Relaxed structures: amorphous Zn74Mg15Ge11 oxide

A learned potential made each cell by melting and quenching, and DFT then relaxed it at 0 K.

A cell of the glass, with its volume free (Ge5Mg7O52Zn35), relaxed in r2SCAN+rVV10:
99
Lattice="10.5502 0 0 0 10.5502 0 0 0 10.5502" pbc="T T T"
Zn 3.363 0.878 0.057
Zn 0.968 6.36 0.185
O 10.304 7.901 0.265
Zn 0.856 9.476 0.416
Zn 8.553 0.881 0.649
O 5.354 7.428 0.589
Zn 9.383 4.171 0.665
O 2.81 9.535 0.666
Zn 6.346 9.014 0.934
O 4.763 1.859 0.986
O 8.038 5.539 1.115
Zn 4.027 6.116 1.336
O 10.378 0.247 1.474
Zn 0.798 2.01 1.476
O 5.072 4.51 1.501
Mg 9.385 7.11 1.883
O 7.872 8.367 1.974
O 0.503 6.002 2.061
O 9.958 3.199 2.217
Zn 5.958 1.015 2.294
O 7.867 1.099 2.434
Zn 6.708 5.041 2.384
Zn 4.009 3.209 2.533
Zn 3.517 9.236 2.495
O 5.383 9.7 2.609
O 2.139 2.827 2.723
Zn 0.898 4.338 2.883
O 3.237 7.186 2.941
Zn 8.703 9.897 2.906
O 10.365 8.5 3.185
Zn 0.607 10.251 3.257
Mg 1.231 7.03 3.567
Zn 6.617 8.474 3.56
Mg 8.944 2.38 3.749
O 5.934 6.64 3.698
O 2.532 10.424 3.72
O 5.094 2 3.871
O 7.202 4.083 3.991
O 3.983 4.611 4.134
Ge 4.222 6.33 4.198
Zn 1.719 1.9 4.342
O 10.479 1.127 4.409
O 1.247 5.223 4.64
O 9.161 6.254 4.721
O 7.969 9.261 4.708
Ge 6.274 2.878 4.917
Zn 4.145 0.694 4.97
Zn 7.305 5.856 5.002
O 7.5 1.68 5.135
Zn 9.682 8.188 5.079
O 9.725 3.443 5.359
O 1.154 7.86 5.366
Zn 2.219 9.39 5.402
Ge 10.26 5.069 5.498
O 2.977 2.117 5.787
O 3.873 6.946 5.762
Zn 3.517 4.002 5.968
O 4.036 9.688 6.044
Zn 7.661 0.048 6.146
Mg 10.287 1.763 6.314
O 5.53 3.632 6.299
O 6.649 6.603 6.627
Mg 5.219 8.105 6.648
Zn 1.958 6.693 6.705
O 1.15 0.024 6.766
O 9.467 8.722 6.997
O 0.049 5.659 7.136
O 6.533 9.546 7.328
O 8.762 1.252 7.489
O 2.772 5.004 7.487
Zn 7.724 8.001 7.524
Zn 2.551 1.466 7.587
Mg 6.366 4.863 7.554
O 0.897 2.503 7.747
Ge 0.359 9.334 7.766
Zn 3.322 9.38 7.927
O 8.122 4.159 8.014
O 1.691 8.236 8.137
Zn 1.146 4.292 8.335
O 4.416 7.822 8.425
Ge 8.07 2.484 8.526
Zn 9.27 5.705 8.612
Zn 5.998 0.209 8.745
O 3.898 0.51 8.701
Zn 3.892 5.907 8.785
O 6.423 2.11 9.032
O 8.05 7.091 9.185
Zn 0.233 1.541 9.3
O 5.534 4.963 9.3
O 10.417 10.13 9.274
O 0.034 4.895 9.82
O 9.064 2.379 10.038
Zn 8.786 8.76 10.019
Zn 3.747 8.174 10.211
O 7.358 10.11 10.227
Zn 5.391 3.304 10.348
Mg 6.7 6.241 10.331
O 1.759 1.88 10.401
O 2.835 6.362 10.402

A cell of the glass, with its volume free (Ge5Mg7O51Zn34), relaxed in r2SCAN+rVV10:
97
Lattice="10.6656 0 0 0 10.6656 0 0 0 10.6656" pbc="T T T"
O 0.474 4.566 0.058
Zn 9.35 5.148 0.091
Zn 6.872 6.508 0.25
O 6.457 10.45 0.197
Zn 2.472 0.021 0.556
Zn 0.569 7.844 0.726
Ge 4.317 3.065 0.806
O 5.327 7.62 0.806
O 2.669 3.532 1.089
Zn 3.526 7.23 1.135
O 9.874 9.211 1.141
O 1.111 1.311 1.209
Zn 7.087 3.567 1.195
O 4.175 1.302 1.36
Ge 5.778 0.508 1.654
O 5.312 4.102 1.838
Mg 1.366 5.033 1.795
O 8.822 3.935 1.901
O 7.901 6.891 1.896
O 2.047 9.334 1.942
Zn 0.286 10.473 2.145
O 6.824 1.801 2.243
O 0.126 6.618 2.261
O 2.791 6.176 2.523
Zn 6.282 7.983 2.595
Zn 2.027 2.293 2.675
Zn 9.195 8.183 2.665
Zn 9.081 5.617 2.792
O 5.272 9.966 2.849
Zn 9.688 2.629 2.912
O 0.729 3.696 3.099
Zn 4.355 5.25 3.261
Mg 1.565 7.543 3.435
Zn 3.257 10.105 3.386
O 10.142 0.924 3.568
O 5.39 6.791 3.736
Zn 6.165 2.818 3.936
O 7.677 8.879 3.912
O 2.478 1.139 4.151
O 10.563 8.723 4.172
O 4.503 3.766 4.537
O 2.806 8.605 4.525
Zn 9.184 10.169 4.481
O 9.352 5.6 4.739
Zn 6.46 10.337 4.677
Zn 0.488 4.512 4.82
O 7.845 3.296 5.011
Zn 4.395 7.693 5.031
O 5.669 1.328 5.124
Mg 0.66 1.355 5.127
O 1.245 6.285 5.216
Mg 3.828 1.975 5.369
Zn 10.174 7.295 5.454
Zn 7.27 7.785 5.594
Ge 8.159 4.817 5.846
O 8.159 0.197 5.94
O 0.335 3.042 5.948
O 6.809 5.939 5.894
O 5.685 8.97 5.963
Mg 1.809 9.37 5.972
Zn 5.158 4.804 6.108
O 3.918 6.28 6.348
Zn 7.201 1.869 6.458
O 0.549 0.049 6.611
Ge 2.233 6.411 6.7
O 8.944 8.002 6.727
O 3.34 10.394 6.651
Zn 9.428 9.896 7.123
O 3.149 2.347 7.187
O 6.015 3.497 7.24
O 1.719 7.955 7.35
Ge 4.837 9.811 7.299
Zn 1.508 3.376 7.399
O 8.763 4.964 7.515
Mg 2.066 0.763 7.892
O 1.737 5.216 7.873
O 5.712 0.509 7.998
Mg 4.795 2.319 8.195
Zn 8.651 6.81 8.268
O 8.043 2.137 8.408
O 4.599 8.551 8.505
Zn 9.81 1.542 8.556
Zn 7.313 3.955 8.592
O 0.873 2.119 8.814
Zn 2.669 8.558 8.997
O 9.068 10.362 8.983
Zn 7.27 0.534 9.212
O 2.594 10.402 9.424
Zn 1.015 5.96 9.452
O 7.426 7.806 9.5
O 9.974 6.918 9.812
O 5.124 2.941 9.972
Zn 5.773 8.795 9.975
Zn 8.968 8.813 10.146
O 7.51 4.772 10.316
O 2.156 7.295 10.396
Zn 1.081 2.749 10.594

A cell of the glass, with its volume free (Ge5Mg7O52Zn35), relaxed in r2SCAN+rVV10:
99
Lattice="10.6148 0 0 0 10.6148 0 0 0 10.6148" pbc="T T T"
Zn 6.655 4.482 0.042
O 2.713 9.705 0.145
Zn 9.476 2.909 0.348
O 2.478 6.773 0.265
Zn 8.896 0.007 0.452
O 10.339 6.226 0.472
O 0.054 9.074 0.546
Mg 4.607 10.025 0.525
O 7.528 6.075 0.57
Zn 4.219 3.31 0.744
Zn 6.545 1.815 0.765
Mg 1.378 5.245 0.912
O 10.562 1.393 1.043
Zn 1.826 8.297 1.291
O 7.947 9.057 1.254
Ge 8.998 5.796 1.498
O 4.801 1.154 1.592
O 2.538 3.703 1.558
O 5.96 3.562 1.664
O 7.864 0.986 1.894
Zn 1.499 2.154 2.03
O 9.035 4.087 2.014
Zn 9.634 8.655 2.197
O 4.883 9.433 2.638
Zn 6.994 9.937 2.649
O 9.082 6.903 2.855
O 1.059 5.328 3.016
Ge 4.272 0.469 3.094
O 2.528 0.685 3.07
Mg 9.467 1.323 3.077
Zn 7.168 3.22 3.114
O 1.98 8.255 3.21
Zn 2.854 4.557 3.333
O 10.128 10.091 3.418
Zn 3.882 7.891 3.521
O 4.26 5.961 3.629
O 0.443 2.362 3.703
Zn 10.284 4.121 3.853
Mg 1.364 9.953 3.903
Zn 0.867 6.866 4.139
O 8.199 2.19 4.355
O 7.399 9.715 4.513
O 4.874 0.84 4.726
Mg 8.572 6.509 4.693
O 6.14 3.948 4.754
Zn 1.845 1.885 4.926
O 3.142 3.298 4.873
Ge 5.429 5.539 4.912
O 6.649 6.79 4.955
Zn 9.309 9.5 5.076
O 9.181 4.807 5.177
O 10.023 7.706 5.295
Zn 7.254 0.811 5.371
O 4.212 8.555 5.369
Mg 6.168 8.587 5.496
O 1.838 0.075 5.685
Zn 4.994 2.608 5.725
O 1.813 6.376 5.862
Zn 3.749 10.323 6.032
Mg 7.973 3.559 6.083
Zn 2.553 4.594 6.202
O 4.431 5.452 6.401
Zn 3.403 7.23 6.541
O 6.803 1.973 6.777
O 9.588 10.337 6.769
Zn 0.316 7.094 6.895
O 6.528 9.283 7.212
Zn 0.932 10.083 7.303
O 9.367 3.059 7.548
O 7.055 4.838 7.486
O 4.334 2.76 7.589
O 1.477 3.807 7.558
O 3.85 10.52 7.944
Zn 9.814 1.272 7.985
Zn 5.25 4.531 8.022
Zn 8.235 9.517 7.995
O 9.992 5.882 8.109
Ge 10.493 4.223 8.204
Zn 7.986 6.21 8.191
O 3.828 7.536 8.345
O 0.812 8.394 8.284
Zn 5.19 8.959 8.456
Zn 7.283 1.804 8.606
O 0.958 0.868 8.722
Ge 4.334 1.407 8.731
O 8.373 7.847 9.024
Zn 1.778 2.609 9.11
O 8.57 0.393 9.237
Zn 2.42 8.359 9.349
O 5.726 0.851 9.686
Zn 10.201 7.693 9.767
O 0.322 3.781 9.908
O 4.869 4.808 9.918
O 3.324 2.063 10.026
O 7.726 2.948 10.125
Zn 4.281 6.632 10.148
O 5.327 8.368 10.356
Zn 1.054 0.118 10.525
Zn 7.153 7.9 10.6

A cell of the glass, with its volume free (Ge5Mg7O51Zn34), relaxed in r2SCAN+rVV10:
97
Lattice="10.7005 0 0 0 10.7005 0 0 0 10.7005" pbc="T T T"
O 3.901 3.855 0.076
Zn 1.093 6.483 0.344
O 3.037 0.36 0.445
O 3.14 6.604 0.683
Zn 7.198 9.948 0.698
Ge 7.852 2.428 0.781
O 6.838 3.853 0.774
Zn 0.501 2.874 1.276
Ge 3.229 4.909 1.306
O 6.919 1.036 1.424
O 8.119 8.505 1.4
O 1.443 4.657 1.458
Zn 6.643 7.354 1.561
Zn 9.978 8.976 1.668
O 9.277 2.526 1.802
O 0.62 7.552 1.813
Zn 2.705 0.73 2.272
Zn 2.694 7.794 2.428
O 4.913 7.824 2.435
Zn 6.165 4.266 2.483
O 1.073 1.731 2.727
O 4.224 4.853 2.744
Zn 0.626 5.897 2.99
O 6.952 6.026 2.996
Zn 5.814 1.376 3.053
O 2.754 9.612 3.097
Zn 9.866 1.282 3.179
O 3.885 1.841 3.294
O 10.065 10.077 3.324
O 9.696 5.085 3.442
Zn 4.648 9.248 3.749
O 6.304 3.057 3.88
Zn 5.315 6.588 4.003
O 1.943 6.778 4.027
Ge 8.334 5.985 4.07
Zn 1.214 9.818 4.195
Mg 4.122 3.525 4.375
O 5.616 10.699 4.466
Zn 1.385 2.196 4.614
O 8.603 7.476 4.904
Mg 9.23 9.281 4.9
O 10.082 2.213 4.982
Zn 3.862 0.862 5.081
O 2.296 3.774 5.1
O 4.485 7.948 5.249
Zn 9.679 4.024 5.288
Zn 3.295 6.306 5.315
O 2.03 0.498 5.507
O 7.87 4.963 5.452
O 4.949 5.173 5.466
Mg 6.445 3.633 5.734
Zn 0.681 7.123 5.704
O 0.314 8.983 5.755
O 4.917 2.228 6.033
Mg 6.478 0.756 6.089
O 8.229 10.39 6.127
O 10.32 5.577 6.342
Zn 9.228 1.348 6.501
Zn 1.505 4.552 6.588
O 7.58 2.347 6.798
O 2.153 6.359 6.826
Mg 8.423 6.439 6.768
Zn 5.043 8.437 7.005
Zn 1.229 10.252 7.007
O 6.675 7.291 7.34
Zn 5.219 5.893 7.377
O 5.659 10.216 7.487
Zn 7.825 9.209 7.59
Zn 4.486 2.602 7.825
O 10.644 0.989 7.89
O 0.647 3.804 8.143
O 5.624 4.192 8.241
O 8.982 7.831 8.267
Zn 7.608 3.4 8.417
Zn 2.312 7.468 8.361
O 2.758 1.951 8.524
O 8.353 5.186 8.491
Zn 10.238 5.372 8.452
O 4.211 7.341 8.477
O 1.575 9.294 8.639
Ge 1.044 2.216 8.675
Zn 7.482 6.831 9.199
Zn 10.473 8.478 9.202
Ge 5.925 10.669 9.178
O 0.679 6.67 9.276
O 7.711 10.404 9.316
O 5.387 1.612 9.386
Mg 9.498 0.673 9.634
O 8.412 2.297 9.834
Zn 5.655 4.631 10.128
O 0.546 1.825 10.314
Zn 1.516 10.411 10.339
Zn 3.704 1.931 10.397
Mg 4.599 7.698 10.368
O 5.462 9.486 10.394
O 6.161 6.506 10.545
O 10.373 9.851 10.6

A cell of the glass, with its volume free (Ge6Mg7O54Zn35), relaxed in r2SCAN+rVV10:
102
Lattice="10.7287 0 0 0 10.7287 0 0 0 10.7287" pbc="T T T"
O 1.781 1.5 0.175
Zn 2.545 3.247 0.357
O 6.425 6.736 0.394
Zn 7.522 5.196 0.614
Ge 5.08 10.374 0.601
O 10.541 7.221 0.651
O 5.112 1.398 0.767
O 6.229 3.685 0.806
Zn 1.45 6.252 0.794
O 3.206 7.206 0.879
Zn 4.723 5.95 1.417
O 7.677 1.31 1.514
O 9.095 4.338 1.514
Zn 1.886 0.34 1.645
O 10.675 10.547 1.627
O 3.533 4.345 1.654
Mg 6.7 7.956 1.937
Zn 10.433 8.614 1.87
Ge 6.3 2.346 2.007
O 5.406 9.488 2.114
Zn 3.461 8.556 2.272
O 8.39 8.779 2.367
Mg 8.81 10.708 2.393
O 1.046 5.483 2.604
O 5.667 6.66 2.947
O 3.003 10.412 2.936
Ge 2.337 4.356 2.976
O 1.935 2.641 3.106
Ge 8.862 4.242 3.237
O 7.317 3.318 3.345
O 5.223 1.893 3.38
Zn 8.941 7.64 3.816
O 0.073 8.314 3.831
Zn 5.464 10.523 3.791
Zn 0.268 1.939 3.94
O 8.459 5.768 3.954
O 3.003 7.806 3.979
O 9.479 0.715 4.058
Mg 3.243 1.39 4.072
Mg 1.345 6.77 4.164
O 10.047 3.589 4.372
O 2.9 5.169 4.422
Zn 4.527 6.668 4.439
Zn 5.864 3.35 4.719
Zn 2.661 9.565 4.79
Zn 10.697 10.041 4.804
O 7.106 10.111 4.801
O 1.436 0.69 4.986
O 4.292 10.642 5.297
Zn 8.146 1.07 5.376
Mg 7.312 5.779 5.546
O 5.49 5.085 5.583
O 8.09 7.612 5.683
O 3.55 2.533 5.77
O 6.601 2.134 6.043
Zn 3.594 4.394 6.036
O 0.534 6.309 5.951
O 5.356 7.982 5.991
Ge 6.884 8.867 6.02
Zn 10.514 4.518 6.075
Zn 4.901 1.326 6.532
Zn 1.909 1.803 6.529
Zn 9.946 7.598 6.512
O 2.368 8.848 6.564
O 10.237 9.466 6.586
O 8.475 4.653 6.873
O 9.069 1.456 7.136
Zn 1.914 7.053 7.223
Zn 4.134 9.342 7.178
O 0.894 3.458 7.274
Zn 4.926 6.49 7.445
Zn 7.71 2.846 7.49
O 3.2 5.585 7.493
O 7.209 9.588 7.6
Zn 1.08 9.694 7.838
Zn 9.025 10.34 7.838
O 4.457 0.348 8.142
O 1.422 0.842 8.137
Mg 10.581 2.066 8.185
O 6.747 6.427 8.167
Ge 8.328 5.706 8.342
O 9.522 6.956 8.319
Mg 2.188 4.294 8.569
O 4.529 8.022 8.64
Zn 6.3 0.195 8.729
O 1.465 8.001 8.91
O 6.82 2.073 9.069
O 3.53 3.036 9.323
Zn 2.983 0.973 9.36
O 10.03 9.951 9.407
Zn 6.228 7.873 9.558
O 8.504 4.644 9.702
Zn 10.382 8.059 9.714
Zn 3.094 8.204 9.917
O 9.9 2.287 9.998
Zn 5.268 2.868 9.984
O 1.311 4.667 10.304
O 6.38 9.756 10.305
Zn 8.102 2.093 10.516
Zn 10.726 0.592 10.552
Zn 10.251 4.142 10.658
O 3.462 10.021 10.727

A cell of the glass, with its volume free (Ge5Mg7O52Zn35), relaxed in r2SCAN+rVV10:
99
Lattice="10.544 0 0 0 10.544 0 0 0 10.544" pbc="T T T"
O 3.452 10.258 0.03
O 0.435 0.558 0.087
Mg 8.025 7.757 0.1
Zn 5.681 6.017 0.325
Zn 2.482 7.184 0.37
Zn 4.99 9.187 0.44
O 9.558 3.515 0.451
O 6.482 4.238 1.031
Zn 1.822 10.099 1.013
O 7.749 1.109 1.082
O 9.436 6.537 1.15
O 4.265 2.509 1.32
Zn 9.639 0.555 1.423
Zn 7.937 2.934 1.53
Zn 2.708 3.666 1.528
O 9.024 9.174 1.602
O 3.08 5.625 1.668
O 6.74 7.096 1.682
O 1.249 8.293 1.922
Ge 10.081 7.827 2.145
Zn 7.895 5.708 2.18
O 5.495 9.858 2.204
Zn 10.326 3.676 2.265
Zn 7.361 10.18 2.313
Mg 4.376 0.878 2.386
Zn 5.368 3.604 2.557
O 2.559 0.213 2.807
O 10.015 1.744 2.866
Zn 5.687 8.063 2.942
O 1.514 3.459 2.995
O 8.503 4.158 3.054
Ge 3.443 6.049 3.334
O 3.828 7.762 3.393
Zn 2.349 9.001 3.558
Zn 1.375 1.502 3.652
O 5.38 2.016 3.749
O 4.925 5.135 3.737
O 9.75 7.427 3.834
O 7.865 10.331 4.184
Zn 9.225 1.155 4.509
O 2.239 5.861 4.585
O 6.406 7.882 4.723
Zn 8.271 8.453 4.731
Zn 6.686 1.157 4.907
Zn 1.658 4.02 4.895
O 0.32 0.326 4.961
Mg 8.718 4.176 4.976
Zn 4.139 1.977 5.231
Zn 5.911 6.051 5.213
Mg 0.492 6.682 5.249
O 1.667 8.475 5.286
O 2.288 2.235 5.369
O 10.469 4.746 5.478
O 8.159 2.344 5.775
O 5.323 0.36 6.021
O 7.439 5.217 6.062
Ge 0.472 9.544 6.058
Mg 5.523 8.945 6.167
O 9.486 8.675 6.268
O 5.005 3.194 6.63
O 4.453 6.063 6.602
Zn 2.887 7.364 6.71
Zn 6.886 3.566 6.923
Zn 1.647 1.722 7.181
O 1.097 6.894 7.231
O 6.824 7.988 7.346
O 2.359 4.236 7.412
Zn 0.297 4.505 7.362
Ge 4.089 4.529 7.37
O 4.056 8.692 7.497
O 0.968 10.267 7.561
Zn 4.981 1.108 7.712
Zn 7.817 6.293 7.7
Zn 8.845 1.987 7.778
Zn 8.273 9.088 7.849
O 0.109 2.642 8
O 3.135 1.136 8.223
O 9.666 5.699 8.351
O 8.69 0.264 8.591
Zn 2.806 9.726 8.641
O 7.649 3.351 8.661
Zn 5.446 7.897 8.748
Ge 0.377 7.065 8.872
O 4.499 4.513 9.104
O 9.489 8.167 9.214
Mg 10.474 9.902 9.214
O 5.608 1.52 9.429
Zn 2.427 4.567 9.428
O 7.242 6.141 9.597
O 1.481 8.48 9.559
Mg 5.994 3.371 9.828
Zn 8.692 4.758 9.796
Zn 7.154 0.441 9.86
Zn 0.306 2.431 9.978
O 1.26 5.943 9.969
O 6.665 9.096 9.97
Zn 3.604 1.653 10.114
O 4.381 7.366 10.346
O 2.098 2.971 10.373
